Relaxed structures: Fm-3m Ag(110) on Pnma LaGaO3(100)

4 cells of Ag(110) on 1 of LaGaO3(100), with [1-10] along [001]; the film is strained by −4.6% and −4.8% in the plane and +6.1% along its normal. The learned potential PET-MAD placed the film on the substrate, for up to three pairs of terminations. DFT then relaxed up to 6 Å on each side of the interface, with the rest of the substrate held and the rest of the film rigid, and the same atoms of each slab alone.

The interface (Ag32Ga14La14O42), relaxed in r2SCAN+rVV10:
102
Lattice="5.5103 0 0 0 7.7711 0 0 0 44.8" pbc="T T F"
O 1.032 3.967 6.856
O 1.028 7.688 6.856
La 0.16 1.944 7.703
O 3.164 5.83 7.708
O 2.596 1.939 7.884
Ga 2.615 3.963 7.897
La 0.061 5.83 7.919
Ga 2.613 7.696 7.897
O 4.293 0.219 8.957
O 4.291 3.667 8.954
O 1.589 4.148 9.491
O 1.587 7.505 9.489
La 2.841 1.942 10.412
O 0.347 1.943 10.553
Ga 5.508 3.898 10.572
O 5.153 5.828 10.562
Ga 5.508 7.759 10.572
La 2.749 5.828 10.766
O 4.005 0.286 11.816
O 4.006 3.598 11.816
O 1.233 4.173 12.117
O 1.233 7.484 12.117
La 5.482 1.943 13.222
Ga 2.755 0 13.344
Ga 2.755 3.886 13.344
O 3.137 5.828 13.294
O 2.374 1.943 13.393
La 0.028 5.828 13.465
O 4.277 0.287 14.57
O 4.277 3.599 14.57
O 1.522 4.173 14.863
O 1.522 7.484 14.863
La 2.784 1.943 15.967
O 5.129 5.828 16.039
Ga 0 0 16.089
O 0.382 1.943 16.139
Ga 0 3.886 16.089
La 2.727 5.828 16.211
O 3.988 0.287 17.315
O 3.988 3.599 17.315
O 1.233 4.173 17.608
O 1.233 7.484 17.608
La 5.482 1.943 18.713
Ga 2.755 0 18.834
Ga 2.755 3.886 18.834
O 3.137 5.828 18.785
O 2.374 1.943 18.884
La 0.028 5.828 18.956
O 4.304 0.27 20.025
O 4.304 3.617 20.025
O 1.54 4.149 20.392
O 1.541 7.508 20.392
La 2.773 1.942 21.414
O 5.176 5.829 21.538
O 0.362 1.943 21.646
Ga 0.003 3.893 21.589
Ga 0.004 7.764 21.589
La 2.723 5.828 21.733
O 3.935 0.243 22.687
O 3.934 3.645 22.686
O 1.175 4.152 23.25
O 1.176 7.507 23.25
La 5.489 1.943 24.197
O 3.02 5.829 24.24
Ga 2.848 0.048 24.258
O 2.393 1.944 24.263
Ga 2.847 3.839 24.258
La 5.444 5.829 24.587
O 4.426 0.136 25.337
O 4.427 3.753 25.336
Ag 2.841 0.05 27.236
Ag 2.842 3.834 27.236
Ag 0.119 0.077 27.365
Ag 0.121 3.807 27.363
Ag 1.494 5.828 28.677
Ag 4.242 5.827 28.736
Ag 1.506 1.944 28.843
Ag 4.233 1.944 28.895
Ag 2.874 3.931 30.34
Ag 2.875 7.729 30.338
Ag 0.123 3.922 30.36
Ag 0.124 7.737 30.357
Ag 1.511 1.944 31.86
Ag 4.262 1.944 31.875
Ag 1.508 5.831 31.887
Ag 4.263 5.831 31.898
Ag 0.14 0.002 33.427
Ag 2.895 0.002 33.427
Ag 0.14 3.888 33.427
Ag 2.895 3.888 33.427
Ag 1.522 1.945 34.951
Ag 4.277 1.945 34.951
Ag 1.522 5.831 34.951
Ag 4.277 5.831 34.951
Ag 0.142 0.004 36.515
Ag 2.897 0.004 36.515
Ag 0.142 3.889 36.515
Ag 2.897 3.889 36.515
Ag 1.518 1.947 37.988
Ag 4.273 1.947 37.988
Ag 1.518 5.832 37.988
Ag 4.273 5.832 37.988

The strained slab of Fm-3m Ag(110) alone (Ag32), relaxed in r2SCAN+rVV10:
32
Lattice="5.5103 0 0 0 7.7711 0 0 0 24" pbc="T T F"
Ag 0.477 0.082 6.668
Ag 3.237 0.083 6.668
Ag 0.476 3.796 6.667
Ag 3.235 3.795 6.668
Ag 1.857 5.824 8.04
Ag 4.613 5.824 8.052
Ag 1.856 1.939 8.23
Ag 4.613 1.939 8.232
Ag 0.481 3.933 9.709
Ag 3.233 3.935 9.702
Ag 0.479 7.711 9.708
Ag 3.234 7.71 9.701
Ag 1.857 1.936 11.214
Ag 4.61 1.936 11.216
Ag 1.856 5.822 11.258
Ag 4.609 5.823 11.256
Ag 0.476 3.878 12.772
Ag 3.232 3.878 12.772
Ag 0.476 7.764 12.772
Ag 3.232 7.764 12.772
Ag 1.858 1.936 14.296
Ag 4.613 1.936 14.296
Ag 1.858 5.821 14.296
Ag 4.613 5.821 14.296
Ag 0.478 3.88 15.86
Ag 3.233 3.88 15.86
Ag 0.478 7.765 15.86
Ag 3.233 7.765 15.86
Ag 1.854 1.937 17.333
Ag 4.609 1.937 17.333
Ag 1.854 5.823 17.333
Ag 4.609 5.823 17.333

The interface (Ag32Ga14La14O42), relaxed in r2SCAN+rVV10:
102
Lattice="5.5103 0 0 0 7.7711 0 0 0 44.8" pbc="T T F"
O 4.745 7.749 6.838
O 1.026 3.901 6.884
O 2.537 1.768 7.791
O 2.949 5.832 7.83
Ga 3.117 7.728 7.82
La 0.128 1.846 7.866
Ga 2.582 3.889 7.904
La 0.034 5.755 7.92
O 4.255 3.638 8.849
O 1.3 7.517 9.22
O 4.018 0.18 9.442
O 1.591 4.049 9.532
La 2.779 1.924 10.526
O 0.307 1.94 10.617
Ga 0.008 3.883 10.646
O 5.134 5.769 10.563
Ga 5.49 7.729 10.635
La 2.716 5.895 10.679
O 3.98 3.593 11.818
O 4.046 0.281 11.966
O 1.233 4.173 12.146
O 1.233 7.484 12.146
La 5.482 1.943 13.25
O 3.137 5.828 13.322
Ga 2.755 0 13.372
O 2.374 1.943 13.422
Ga 2.755 3.886 13.372
La 0.028 5.828 13.494
O 4.277 0.287 14.598
O 4.277 3.599 14.598
O 1.522 4.173 14.891
O 1.522 7.484 14.891
La 2.784 1.943 15.995
Ga 0 0 16.117
Ga 0 3.886 16.117
O 5.129 5.828 16.068
O 0.382 1.943 16.167
La 2.727 5.828 16.239
O 3.988 0.287 17.343
O 3.988 3.599 17.343
O 1.233 4.173 17.637
O 1.233 7.484 17.637
La 5.482 1.943 18.741
O 3.137 5.828 18.813
Ga 2.755 0 18.863
O 2.374 1.943 18.912
Ga 2.755 3.886 18.863
La 0.028 5.828 18.984
O 4.333 3.653 20.025
O 1.385 7.497 20.219
O 4.137 0.261 20.255
O 1.56 4.153 20.428
Ga 0.042 0.042 21.613
La 2.767 1.935 21.557
Ga 0.001 3.902 21.605
O 5.218 5.86 21.63
O 0.327 1.985 21.659
La 2.763 5.861 21.651
O 3.905 3.742 22.663
O 1.56 7.631 22.779
O 4.307 0.229 23.206
O 1.18 4.128 23.282
O 2.543 2.016 24.246
Ga 2.643 0.06 24.332
La 0.056 2.025 24.327
Ga 2.889 3.927 24.291
O 2.992 5.9 24.262
La 5.477 5.918 24.362
O 4.496 3.879 25.317
O 1.028 0.014 25.377
Ag 2.717 0.096 27.21
Ag 2.668 3.986 27.223
Ag 5.417 0.099 27.368
Ag 5.471 3.978 27.381
Ag 1.322 2.033 28.804
Ag 4.048 2.024 28.791
Ag 1.319 5.924 28.805
Ag 4.049 5.933 28.793
Ag 5.423 3.979 30.346
Ag 2.665 0.093 30.359
Ag 5.44 0.096 30.361
Ag 2.692 3.979 30.351
Ag 1.294 2.045 31.874
Ag 4.049 2.038 31.874
Ag 1.294 5.918 31.871
Ag 4.05 5.924 31.873
Ag 2.664 0.096 33.422
Ag 5.419 0.096 33.422
Ag 2.664 3.982 33.422
Ag 5.419 3.982 33.422
Ag 1.29 2.039 34.946
Ag 4.046 2.039 34.946
Ag 1.29 5.925 34.946
Ag 4.046 5.925 34.946
Ag 2.665 0.098 36.51
Ag 5.421 0.098 36.51
Ag 2.665 3.983 36.51
Ag 5.421 3.983 36.51
Ag 1.286 2.041 37.983
Ag 4.042 2.041 37.983
Ag 1.286 5.926 37.983
Ag 4.042 5.926 37.983
